Relaxed structures: Mg4RhNi

Films of Mg4RhNi with (100) faces were cut to different thicknesses. Each has the bulk's composition, and bare surfaces. The in-plane lattice was held at the bulk's, and all atoms relaxed.

Mg4RhNi (I422), relaxed in r2SCAN+rVV10:
{"group": "I422", "cell": {"a": 6.156, "c": 5.521}, "sites": [["Mg", "8j", 0.1809, 0.3191, 0.25], ["Ni", "2a", 0, 0, 0], ["Rh", "2b", 0, 0, 0.5]]}

The (100) surface of Mg4RhNi (I422), 6.2 Å film, relaxed in r2SCAN:
12
Lattice="6.1701 0 0 0 5.5427 0 0 0 18.3391" pbc="T T F"
Mg 4.913 1.417 6.592
Mg 1.257 4.126 6.592
Rh 3.085 0 7.721
Ni 3.085 2.771 7.739
Mg 1.082 1.396 8.653
Mg 5.089 4.147 8.653
Mg 4.167 1.376 9.686
Mg 2.004 4.167 9.686
Ni 0 0 10.6
Rh 0 2.771 10.618
Mg 1.828 1.354 11.748
Mg 4.342 4.188 11.748

The (100) surface of Mg4RhNi (I422), 6.2 Å film, relaxed in PBEsol:
12
Lattice="6.1772 0 0 0 5.5036 0 0 0 18.3391" pbc="T T F"
Mg 4.9 1.42 6.572
Mg 1.277 4.084 6.572
Rh 3.089 0 7.726
Ni 3.089 2.752 7.753
Mg 1.074 1.384 8.643
Mg 5.103 4.119 8.643
Mg 4.162 1.368 9.696
Mg 2.015 4.136 9.696
Ni 0 0 10.586
Rh 0 2.752 10.613
Mg 1.812 1.332 11.767
Mg 4.365 4.171 11.767

The (100) surface of Mg4RhNi (I422), 6.2 Å film, relaxed in r2SCAN+rVV10:
12
Lattice="6.1552 0 0 0 5.5226 0 0 0 18.3391" pbc="T T F"
Mg 4.9 1.414 6.582
Mg 1.256 4.109 6.582
Rh 3.078 0 7.722
Ni 3.078 2.761 7.742
Mg 1.073 1.39 8.651
Mg 5.082 4.132 8.651
Mg 4.151 1.371 9.689
Mg 2.004 4.152 9.689
Ni 0 0 10.597
Rh 0 2.761 10.617
Mg 1.822 1.347 11.757
Mg 4.333 4.175 11.757

The (100) surface of Mg4RhNi (I422), 9.3 Å film, relaxed in r2SCAN:
18
Lattice="6.1701 0 0 0 5.5427 0 0 0 21.4278" pbc="T T F"
Mg 4.948 1.437 6.605
Mg 1.222 4.106 6.605
Rh 3.085 0 7.698
Ni 3.085 2.771 7.729
Mg 1.105 1.387 8.696
Mg 5.066 4.156 8.696
Mg 4.211 1.376 9.613
Mg 1.959 4.167 9.613
Ni 0 0 10.714
Rh 0 2.771 10.714
Mg 1.959 1.376 11.815
Mg 4.211 4.167 11.815
Mg 5.066 1.387 12.731
Mg 1.105 4.156 12.731
Rh 3.085 0 13.73
Ni 3.085 2.771 13.699
Mg 1.222 1.437 14.823
Mg 4.948 4.106 14.823

The (100) surface of Mg4RhNi (I422), 9.3 Å film, relaxed in PBEsol:
18
Lattice="6.1772 0 0 0 5.5036 0 0 0 21.4278" pbc="T T F"
Mg 4.938 1.432 6.586
Mg 1.239 4.071 6.586
Rh 3.089 0 7.703
Ni 3.089 2.752 7.74
Mg 1.096 1.377 8.69
Mg 5.081 4.127 8.69
Mg 4.215 1.366 9.62
Mg 1.962 4.138 9.62
Ni 0 0 10.714
Rh 0 2.752 10.714
Mg 1.962 1.366 11.808
Mg 4.215 4.138 11.808
Mg 5.081 1.377 12.737
Mg 1.096 4.127 12.737
Rh 3.089 0 13.725
Ni 3.089 2.752 13.688
Mg 1.239 1.432 14.841
Mg 4.938 4.071 14.841

The (100) surface of Mg4RhNi (I422), 9.3 Å film, relaxed in r2SCAN+rVV10:
18
Lattice="6.1552 0 0 0 5.5226 0 0 0 21.4278" pbc="T T F"
Mg 4.935 1.431 6.602
Mg 1.22 4.092 6.602
Rh 3.078 0 7.705
Ni 3.078 2.761 7.737
Mg 1.095 1.382 8.696
Mg 5.06 4.141 8.696
Mg 4.196 1.371 9.619
Mg 1.959 4.152 9.619
Ni 0 0 10.714
Rh 0 2.761 10.714
Mg 1.959 1.371 11.808
Mg 4.196 4.152 11.808
Mg 5.06 1.382 12.732
Mg 1.095 4.141 12.732
Rh 3.078 0 13.723
Ni 3.078 2.761 13.691
Mg 1.22 1.431 14.826
Mg 4.935 4.092 14.826

The (100) surface of Mg4RhNi (I422), 12.4 Å film, relaxed in r2SCAN:
24
Lattice="6.1701 0 0 0 5.5427 0 0 0 24.5165" pbc="T T F"
Mg 4.978 1.432 6.625
Mg 1.193 4.11 6.625
Rh 3.085 0 7.683
Ni 3.085 2.771 7.709
Mg 1.114 1.389 8.701
Mg 5.056 4.153 8.701
Mg 4.19 1.375 9.617
Mg 1.98 4.168 9.617
Ni 0 0 10.713
Rh 0 2.771 10.71
Mg 1.945 1.387 11.851
Mg 4.225 4.155 11.851
Mg 5.03 1.384 12.665
Mg 1.14 4.159 12.665
Rh 3.085 0 13.807
Ni 3.085 2.771 13.804
Mg 1.105 1.396 14.9
Mg 5.065 4.146 14.9
Mg 4.199 1.382 15.816
Mg 1.971 4.161 15.816
Ni 0 0 16.808
Rh 0 2.771 16.833
Mg 1.892 1.339 17.891
Mg 4.278 4.204 17.891

The (100) surface of Mg4RhNi (I422), 12.4 Å film, relaxed in PBEsol:
24
Lattice="6.1772 0 0 0 5.5036 0 0 0 24.5165" pbc="T T F"
Mg 4.966 1.431 6.604
Mg 1.212 4.072 6.604
Rh 3.089 0 7.688
Ni 3.089 2.752 7.719
Mg 1.107 1.379 8.697
Mg 5.07 4.125 8.697
Mg 4.195 1.365 9.621
Mg 1.982 4.138 9.621
Ni 0 0 10.713
Rh 0 2.752 10.71
Mg 1.95 1.377 11.846
Mg 4.228 4.127 11.846
Mg 5.038 1.375 12.67
Mg 1.139 4.128 12.67
Rh 3.089 0 13.806
Ni 3.089 2.752 13.803
Mg 1.107 1.387 14.895
Mg 5.07 4.117 14.895
Mg 4.195 1.373 15.82
Mg 1.982 4.131 15.82
Ni 0 0 16.797
Rh 0 2.752 16.829
Mg 1.877 1.32 17.912
Mg 4.3 4.183 17.912

The (100) surface of Mg4RhNi (I422), 12.4 Å film, relaxed in r2SCAN+rVV10:
24
Lattice="6.1552 0 0 0 5.5226 0 0 0 24.5165" pbc="T T F"
Mg 4.962 1.429 6.624
Mg 1.193 4.094 6.624
Rh 3.078 0 7.694
Ni 3.078 2.761 7.721
Mg 1.104 1.384 8.704
Mg 5.051 4.139 8.704
Mg 4.176 1.37 9.627
Mg 1.979 4.153 9.627
Ni 0 0 10.717
Rh 0 2.761 10.714
Mg 1.946 1.382 11.846
Mg 4.209 4.14 11.846
Mg 5.024 1.379 12.671
Mg 1.131 4.144 12.671
Rh 3.078 0 13.802
Ni 3.078 2.761 13.799
Mg 1.099 1.391 14.89
Mg 5.056 4.131 14.89
Mg 4.182 1.378 15.812
Mg 1.974 4.145 15.812
Ni 0 0 16.795
Rh 0 2.761 16.823
Mg 1.885 1.333 17.893
Mg 4.271 4.19 17.893
